Relaxed point defects in Mg2Sn2AsP3 (C2)

Each is one defect in a periodic cell, named by the atoms that it adds and removes. Nearby atoms may have rearranged, and its site needn't be the most stable one. Unless it was free, the lattice is the bulk crystal's, which may come from another functional.

Ni in place of one Sn atom (As6Mg12NiP18Sn11, charge -2, atomic moments summing to 1.5 μB), relaxed in r2SCAN+rVV10:
48
Lattice="3.795 -8.8666 5.2883 3.795 8.8666 5.2883 -5.3907 0 10.6078" pbc="T T T"
P 1.267 -1.554 3.979
Mg -0.654 0.052 4.512
As 3.884 -4.662 5.523
Mg 1.751 3.01 5.896
Mg 1.894 -3.048 5.969
P -0.139 1.434 6.624
Sn 4.419 -0.056 7.28
Sn 4.415 5.85 7.308
Ni 4.515 -5.978 7.425
P 2.671 -7.281 7.851
P 2.453 -1.504 7.938
P 2.438 4.395 7.935
Sn 0.616 -6.046 8.541
Sn 0.478 -0.069 8.565
Sn 0.471 5.844 8.579
P 4.952 -4.528 9.132
P -1.461 -1.544 9.238
P 5.039 1.425 9.232
P -1.483 4.388 9.255
Mg 3.164 -2.97 9.913
Mg -3.357 0.021 9.936
Mg 3.109 2.938 9.912
As 1.094 -4.45 10.572
As 1.044 1.464 10.604
As 1.126 7.382 10.578
Mg -0.925 -2.964 11.292
Mg 5.634 0.066 11.324
Mg -1.071 2.899 11.313
P 3.677 -1.496 11.934
P 3.687 4.373 11.935
P -3.061 1.474 11.955
Sn 1.703 -5.975 12.591
Sn 1.709 -0.068 12.618
Sn 1.719 5.816 12.584
P -0.261 -7.418 13.23
P -0.282 4.41 13.225
P -0.255 -1.51 13.27
Sn -2.255 -0.023 13.786
Sn -2.297 5.802 13.931
Sn -2.181 -5.925 13.985
P 2.367 1.452 14.528
Mg 0.422 2.958 15.195
Mg 0.314 -3.021 15.255
As -1.616 1.458 15.864
As -1.581 7.371 15.893
Mg 2.871 -0.008 16.553
P 0.967 -1.543 17.241
P 0.958 4.365 17.257

Ni in place of one Sn atom (As6Mg12NiP18Sn11, atomic moments summing to 1.4 μB), loosely relaxed in r2SCAN+rVV10:
48
Lattice="3.795 -8.8666 5.2883 3.795 8.8666 5.2883 -5.3907 0 10.6078" pbc="T T T"
P 1.274 -1.538 3.96
Mg -0.606 0.089 4.505
As 3.794 -4.69 5.614
Mg 1.746 2.967 5.885
Mg 1.817 -2.975 5.996
P -0.155 1.428 6.636
Sn 4.411 -0.053 7.286
Sn 4.398 5.833 7.317
Ni 4.492 -6.033 7.364
P 2.673 -7.214 7.78
P 2.407 4.385 7.904
P 2.466 -1.505 7.954
Sn 0.579 -5.943 8.503
Sn 0.483 -0.071 8.574
Sn 0.467 5.848 8.591
P 4.99 -4.619 9.014
P 4.999 1.413 9.249
P -1.5 4.375 9.25
P -1.458 -1.531 9.25
Mg 3.194 -3.002 9.881
Mg 3.056 2.935 9.89
Mg -3.361 0.025 9.957
As 1.127 7.434 10.545
As 1.117 -4.437 10.565
As 1.013 1.451 10.62
Mg -0.922 -2.965 11.295
Mg 5.626 0.026 11.28
Mg -1.049 2.932 11.311
P 3.685 -1.523 11.927
P 3.64 4.412 11.888
P -2.823 -4.499 12.031
P -3.053 1.486 12.045
Sn 1.685 -5.982 12.584
Sn 1.714 -0.088 12.604
Sn 1.699 5.879 12.569
P -0.241 4.395 13.23
P -0.268 -7.423 13.266
P -0.247 -1.542 13.291
Sn -2.198 -0.034 13.866
Sn -2.237 5.792 13.897
Sn -2.217 -5.984 14.006
P 2.422 1.442 14.494
Mg 0.492 2.97 15.218
Mg 0.344 -3.026 15.288
As -1.567 1.487 15.883
As -1.583 7.343 15.895
Mg 2.87 0.013 16.56
P 0.958 -1.545 17.25

Ni in place of one Sn atom (As6Mg12NiP18Sn11, charge +2), relaxed in r2SCAN+rVV10:
48
Lattice="3.795 -8.8666 5.2883 3.795 8.8666 5.2883 -5.3907 0 10.6078" pbc="T T T"
P 1.261 -1.56 3.964
Mg -0.634 0.035 4.557
As 3.78 7.332 5.287
As 3.846 -4.693 5.624
Mg 1.698 2.924 5.895
Mg 1.806 -2.962 6.034
P -0.192 1.415 6.648
Sn 4.398 -0.023 7.311
Sn 4.392 5.821 7.308
Ni 4.461 -6.049 7.362
P 2.675 -7.176 7.877
P 2.377 4.394 7.869
P 2.464 -1.485 7.965
Sn 0.517 -5.923 8.528
Sn 0.455 -0.067 8.587
Sn 0.451 5.861 8.579
P 4.964 -4.658 8.956
P -1.467 -1.546 9.262
P 4.99 1.427 9.288
Mg 3.165 -2.957 9.897
Mg -3.384 0.019 9.938
Mg 3.039 2.961 9.865
As 1.123 -4.432 10.566
As 1.007 1.47 10.604
As 1.095 7.415 10.552
Mg -0.943 -2.958 11.304
Mg 5.629 0.045 11.309
Mg -1.022 2.995 11.269
P 3.675 -1.493 11.934
P 3.643 4.408 11.885
P -2.821 -4.507 12.049
P -3.052 1.566 12.032
Sn 1.662 -5.977 12.593
Sn 1.693 -0.056 12.594
Sn 1.697 5.886 12.57
P -0.239 4.391 13.23
P -0.278 -7.43 13.266
P -0.293 -1.482 13.254
Sn -2.227 5.807 13.841
Sn -2.248 -0.003 13.901
Sn -2.221 -6.011 14.002
P 2.26 -4.457 14.516
P 2.392 1.443 14.502
Mg 0.34 -2.952 15.237
Mg 0.481 2.978 15.231
As -1.587 1.515 15.898
Mg 2.857 0.017 16.557
P 0.923 -1.522 17.239

Ni in place of one Sn atom (As6Mg12NiP18Sn11, charge -4), loosely relaxed in r2SCAN+rVV10:
48
Lattice="3.795 -8.8666 5.2883 3.795 8.8666 5.2883 -5.3907 0 10.6078" pbc="T T T"
P 1.283 -1.545 3.973
Mg -0.65 0.064 4.48
As 3.757 1.414 5.252
As 3.929 -4.658 5.604
Mg 1.757 3.015 5.831
Mg 1.921 -3.061 5.94
P -0.136 1.442 6.613
Sn 4.428 -0.06 7.288
Sn 4.421 5.879 7.296
Ni 4.452 -6.06 7.394
P 2.697 -7.286 7.845
P 2.464 -1.537 7.942
P 2.464 4.377 7.913
Sn 0.609 -6.136 8.537
Sn 0.512 -0.066 8.551
Sn 0.503 5.834 8.582
P 4.938 -4.657 9.003
P -1.457 -1.507 9.236
P 5.085 1.435 9.231
P -1.442 4.369 9.266
Mg 3.211 -3.062 9.869
Mg 3.164 2.946 9.911
Mg -3.321 0.098 10.015
As 1.09 -4.473 10.546
As 1.105 1.459 10.593
As 1.132 7.402 10.577
Mg -0.918 -2.978 11.261
Mg 5.633 0.068 11.35
Mg -1.011 2.873 11.33
P 3.689 -1.547 11.907
P -3.045 1.588 12.011
P 3.691 4.372 11.952
Sn 1.699 -5.97 12.585
Sn 1.71 -0.122 12.606
Sn 1.722 5.821 12.585
P -0.266 4.421 13.226
P -0.256 -7.414 13.25
P -0.214 -1.594 13.267
Sn -2.216 -0.031 13.714
Sn -2.145 -5.844 14.016
Sn -2.334 5.768 13.976
P 2.294 1.421 14.527
Mg 0.363 2.941 15.183
Mg 0.335 -3.046 15.288
As -1.557 7.41 15.894
Mg 2.86 0.002 16.566
P 0.943 4.373 17.217
P 0.983 -1.542 17.268

Ni in place of one Sn atom (As6Mg12NiP18Sn11, charge -3, atomic moments summing to 0.8 μB), loosely relaxed in r2SCAN+rVV10:
48
Lattice="3.795 -8.8666 5.2883 3.795 8.8666 5.2883 -5.3907 0 10.6078" pbc="T T T"
P 1.274 -1.518 3.965
Mg -0.65 0.09 4.486
As 3.767 1.444 5.275
As 3.847 -4.658 5.561
Mg 1.875 -3.038 5.943
Mg 1.756 3.028 5.879
P -0.137 1.445 6.625
Sn 4.417 -0.073 7.291
Sn 4.414 5.876 7.308
Ni 4.493 -6.043 7.378
P 2.654 -7.243 7.843
P 2.441 -1.525 7.939
P 2.448 4.399 7.943
Sn 0.58 -6.072 8.542
Sn 0.483 -0.068 8.563
Sn 0.474 5.841 8.585
P 4.927 -4.612 9.075
P -1.472 -1.525 9.241
P 5.051 1.427 9.228
P -1.468 4.371 9.275
Mg 3.182 -3.023 9.886
Mg 3.134 2.939 9.917
Mg -3.356 0.054 9.974
As 1.078 -4.457 10.568
As 1.088 1.445 10.608
As 1.128 7.404 10.573
Mg -0.933 -2.965 11.286
Mg 5.625 0.084 11.338
Mg -1.027 2.864 11.321
P 3.684 -1.524 11.92
P 3.667 4.383 11.944
P -3.019 1.495 11.985
Sn 1.697 -5.972 12.595
Sn 1.71 -0.108 12.624
Sn 1.707 5.831 12.585
P -0.271 -7.406 13.244
P -0.281 4.414 13.219
P -0.231 -1.567 13.288
Sn -2.206 -0.017 13.77
Sn -2.187 -5.877 13.994
Sn -2.331 5.75 13.968
P 2.32 1.428 14.539
Mg 0.389 2.954 15.187
Mg 0.305 -3.062 15.297
As -1.595 7.382 15.89
Mg 2.854 -0.011 16.574
P 0.936 4.378 17.228
P 0.969 -1.564 17.272

Ni in place of one Sn atom (As6Mg12NiP18Sn11, charge -1, atomic moments summing to 2.1 μB), loosely relaxed in r2SCAN+rVV10:
48
Lattice="3.795 -8.8666 5.2883 3.795 8.8666 5.2883 -5.3907 0 10.6078" pbc="T T T"
P 1.274 -1.559 3.969
Mg -0.641 0.033 4.544
As 3.887 -4.633 5.529
Mg 1.735 2.976 5.875
Mg 1.87 -3.017 5.986
P -0.152 1.426 6.641
Sn 4.416 -0.049 7.299
Sn 4.403 5.843 7.303
Ni 4.437 -6.03 7.35
P 2.647 -7.276 7.891
P 2.424 4.381 7.902
P 2.466 -1.509 7.952
Sn 0.577 -6.001 8.542
Sn 0.49 -0.069 8.576
Sn 0.48 5.845 8.579
P 4.975 -4.625 9.018
P -1.482 4.394 9.246
P -1.465 -1.516 9.252
P 5.037 1.43 9.252
Mg 3.184 -3.014 9.879
Mg 3.094 2.946 9.897
Mg -3.373 0.046 9.967
As 1.103 -4.443 10.576
As 1.042 1.469 10.606
As 1.121 7.393 10.57
Mg -0.929 -2.963 11.286
Mg 5.632 0.052 11.325
Mg -1.038 2.931 11.304
P 3.681 -1.52 11.916
P 3.669 4.393 11.926
P -3.04 1.53 12.022
Sn 1.693 -5.976 12.594
Sn 1.708 -0.082 12.595
Sn 1.712 5.851 12.59
P -0.261 -7.421 13.249
P -0.25 4.397 13.234
P -0.264 -1.512 13.261
Sn -2.235 -0.018 13.84
Sn -2.266 5.787 13.892
Sn -2.184 -5.944 13.991
P 2.379 1.435 14.508
Mg 0.344 -2.991 15.25
Mg 0.448 2.954 15.211
As -1.597 1.474 15.889
As -1.597 7.352 15.884
Mg 2.873 0 16.559
P 0.961 -1.529 17.247
P 0.963 4.367 17.284

Ni in place of one Sn atom (As6Mg12NiP18Sn11, charge +1, atomic moments summing to 0.7 μB), loosely relaxed in r2SCAN+rVV10:
48
Lattice="3.795 -8.8666 5.2883 3.795 8.8666 5.2883 -5.3907 0 10.6078" pbc="T T T"
P 1.229 4.194 3.738
P 1.279 -1.559 3.967
Mg -0.609 0.067 4.523
As 3.792 7.336 5.292
As 3.835 -4.761 5.59
Mg 1.741 2.948 5.944
Mg 1.827 -2.994 6.018
P -0.16 1.41 6.645
Sn 4.402 -0.062 7.289
Sn 4.398 5.824 7.315
Ni 4.477 -6.017 7.387
P 2.678 -7.219 7.793
P 2.403 4.394 7.92
P 2.475 -1.527 7.968
Sn 0.562 -5.953 8.52
Sn 0.474 -0.089 8.582
Sn 0.463 5.859 8.59
P 4.982 1.408 9.247
P -1.464 -1.543 9.264
Mg 3.198 -3.011 9.903
Mg -3.389 0.021 9.943
Mg 3.048 2.938 9.893
As 1.13 -4.452 10.568
As 1.002 1.448 10.611
As 1.124 7.425 10.552
Mg -0.925 -2.971 11.3
Mg 5.615 0.03 11.278
Mg -1.037 2.975 11.288
P 3.677 -1.517 11.927
P 3.654 4.398 11.898
P -3.068 1.554 12.009
Sn 1.682 -5.994 12.593
Sn 1.7 -0.083 12.598
Sn 1.709 5.881 12.573
P -0.27 -7.443 13.249
P -0.23 4.39 13.229
P -0.289 -1.504 13.27
Sn -2.243 0.005 13.878
Sn -2.219 5.792 13.887
Sn -2.229 -6.023 13.972
P 2.278 -4.472 14.522
P 2.414 1.427 14.497
Mg 0.495 2.964 15.215
Mg 0.332 -2.998 15.257
As -1.572 1.499 15.893
Mg 2.86 -0.008 16.554
P 0.939 -1.561 17.247
P 0.972 4.358 17.317
